Relaxed structures: Fm-3m KCl(100) on Pm-3m RbCaF3(100)

1 cell of KCl(100) on 1 of RbCaF3(100), with [01-1] along [010]; the film is strained by +0.6% and +0.6% in the plane and +0.1% along its normal. The learned potential PET-MAD placed the film on the substrate, for up to three pairs of terminations. DFT then relaxed up to 6 Å on each side of the interface, with the rest of the substrate held and the rest of the film rigid, and the same atoms of each slab alone.

The interface (5 Ca, 6 Cl, 15 F, 6 K and 5 Rb atoms), relaxed in r2SCAN+rVV10:
37
Lattice="4.4376 0 0 0 4.4376 0 0 0 51.2" pbc="T T F"
F 2.217 2.223 6.545
Rb 4.436 4.436 6.764
Ca 2.214 2.217 8.747
F 2.213 0 8.784
F 4.434 2.214 8.78
F 2.22 2.222 10.979
Rb 4.432 4.434 11.011
F 2.219 0 13.195
F 0 2.219 13.195
Ca 2.219 2.219 13.195
Rb 0 0 15.414
F 2.219 2.219 15.414
F 2.219 0 17.633
F 0 2.219 17.633
Ca 2.219 2.219 17.633
Rb 0 0 19.852
F 2.219 2.219 19.852
F 2.219 0 22.07
F 0 2.219 22.07
Ca 2.219 2.219 22.07
Rb 4.435 0.003 24.29
F 2.228 2.22 24.284
F 2.221 0.002 26.478
F 0.008 2.219 26.478
Ca 2.227 2.221 26.478
K 0.021 0.006 28.774
Cl 2.239 2.225 29.2
Cl 0.036 0.009 32.097
K 2.256 2.228 32.204
K 0.041 0.01 35.271
Cl 2.26 2.229 35.271
Cl 0.041 0.01 38.395
K 2.26 2.229 38.395
K 0.052 0.018 41.522
Cl 2.255 2.227 41.52
Cl 0.041 0.008 44.639
K 2.261 2.229 44.622

The strained slab of Fm-3m KCl(100) alone (6 Cl and 6 K atoms), relaxed in r2SCAN+rVV10:
12
Lattice="4.4376 0 0 0 4.4376 0 0 0 28.8" pbc="T T F"
K 0.045 0.015 6.629
Cl 2.262 2.234 6.6
Cl 0.05 0.01 9.718
K 2.271 2.228 9.711
K 0.049 0.011 12.832
Cl 2.268 2.23 12.832
Cl 0.049 0.011 15.956
K 2.268 2.23 15.956
K 0.06 0.019 19.082
Cl 2.263 2.229 19.081
Cl 0.049 0.009 22.2
K 2.268 2.23 22.183

The interface (5 Ca, 6 Cl, 15 F, 6 K and 5 Rb atoms), relaxed in r2SCAN+rVV10:
37
Lattice="4.4376 0 0 0 4.4376 0 0 0 51.84" pbc="T T F"
Ca 2.216 2.218 6.783
F 4.434 2.216 6.778
F 2.211 4.437 6.773
Rb 4.434 0 8.921
F 2.22 2.219 8.941
F 2.219 0 11.164
F 0 2.219 11.164
Ca 2.219 2.219 11.164
Rb 0 0 13.382
F 2.219 2.219 13.382
F 2.219 0 15.601
F 0 2.219 15.601
Ca 2.219 2.219 15.601
Rb 0 0 17.82
F 2.219 2.219 17.82
F 2.219 0 20.039
F 0 2.219 20.039
Ca 2.219 2.219 20.039
Rb 0.001 4.437 22.215
F 2.216 2.217 22.254
F 2.213 0 24.416
F 4.434 2.222 24.416
Ca 2.215 2.219 24.479
Rb 4.43 0.011 26.383
F 2.22 2.202 26.701
K 2.221 2.201 29.372
Cl 0.002 4.419 29.512
Cl 2.229 2.205 32.55
K 0.01 4.425 32.583
K 2.231 2.204 35.682
Cl 0.012 4.423 35.682
Cl 2.231 2.204 38.806
K 0.012 4.423 38.806
K 2.242 2.212 41.932
Cl 0.007 4.421 41.931
Cl 2.23 2.202 45.05
K 0.013 4.423 45.033
